Relaxed crystal structures

TiNF (Imma), relaxed in r2SCAN+rVV10:
{"group": "Imma", "cell": {"a": 3.857, "b": 3.955, "c": 9.72}, "sites": [["Ti", "4e", 0, 0.25, 0.4005], ["N", "4e", 0, 0.25, 0.5876], ["F", "4e", 0, 0.25, 0.1619]]}

TiNF (P4/nmm), relaxed in r2SCAN+rVV10:
{"group": "P4/nmm", "origin": 1, "cell": {"a": 3.761, "c": 4.83}, "sites": [["N", "2a", 0, 0, 0], ["Ti", "2c", 0, 0.5, 0.1396], ["F", "2c", 0, 0.5, 0.5104]]}

Ba2NF (R-3m), relaxed in r2SCAN+rVV10:
{"group": "R-3m", "cell": {"a": 3.977, "c": 19.706}, "sites": [["N", "3a", 0, 0, 0], ["F", "3b", 0, 0, 0.5], ["Ba", "6c", 0, 0, 0.2571]]}

CaSnF5 (P-1), relaxed in r2SCAN+rVV10:
{"group": "P-1", "cell": {"a": 5.558, "b": 4.324, "c": 8.178, "alpha": 100.23, "beta": 97.82, "gamma": 85.16}, "sites": [["Sn", "1a", 0, 0, 0], ["Sn", "1b", 0, 0, 0.5], ["Ca", "2i", 0.5011, 0.4773, 0.2778], ["F", "2i", 0.1485, 0.8162, 0.1997], ["F", "2i", 0.1475, 0.6679, 0.8416], ["F", "2i", 0.7016, 0.7692, 0.9678], ["F", "2i", 0.2419, 0.472, 0.4687], ["F", "2i", 0.3807, 0.026, 0.6732]]}

Ca4F7 (Immm), relaxed in r2SCAN+rVV10:
{"group": "Immm", "cell": {"a": 7.77, "b": 7.667, "c": 10.769}, "sites": [["Ca", "4e", 0.2598, 0, 0], ["Ca", "4f", 0.2504, 0.5, 0], ["Ca", "8l", 0, 0.2532, 0.2465], ["F", "4i", 0, 0, 0.3689], ["F", "4j", 0.5, 0, 0.128], ["F", "4j", 0.5, 0, 0.3769], ["F", "16o", 0.2531, 0.2488, 0.1264]]}

Ca5Mg2F12 (P-1), relaxed in r2SCAN:
{"group": "P-1", "cell": {"a": 6.828, "b": 6.415, "c": 6.751, "alpha": 99.88, "beta": 102.32, "gamma": 92.63}, "sites": [["Mg", "2i", 0.1313, 0.8514, 0.1203], ["Ca", "2i", 0.6375, 0.0513, 0.2892], ["Ca", "2i", 0.2223, 0.3979, 0.4366], ["Ca", "1e", 0.5, 0.5, 0], ["F", "2i", 0.5152, 0.3763, 0.3208], ["F", "2i", 0.0987, 0.7065, 0.5729], ["F", "2i", 0.6932, 0.98, 0.6205], ["F", "2i", 0.2717, 0.2824, 0.7462], ["F", "2i", 0.8085, 0.4307, 0.8363], ["F", "2i", 0.3858, 0.8402, 0.0205]]}

Ca7F12 (P-1), relaxed in r2SCAN+rVV10:
{"group": "P-1", "cell": {"a": 6.721, "b": 6.655, "c": 6.583, "alpha": 99.58, "beta": 99.35, "gamma": 99.13}, "sites": [["Ca", "2i", 0.2983, 0.1481, 0.0771], ["Ca", "2i", 0.8573, 0.4398, 0.2109], ["Ca", "2i", 0.4246, 0.7166, 0.3587], ["Ca", "1b", 0, 0, 0.5], ["F", "2i", 0.5434, 0.4002, 0.3242], ["F", "2i", 0.1021, 0.6858, 0.4777], ["F", "2i", 0.6762, 0.9592, 0.6038], ["F", "2i", 0.2562, 0.2449, 0.7526], ["F", "2i", 0.8204, 0.5358, 0.8817], ["F", "2i", 0.3853, 0.8194, 0.0299]]}
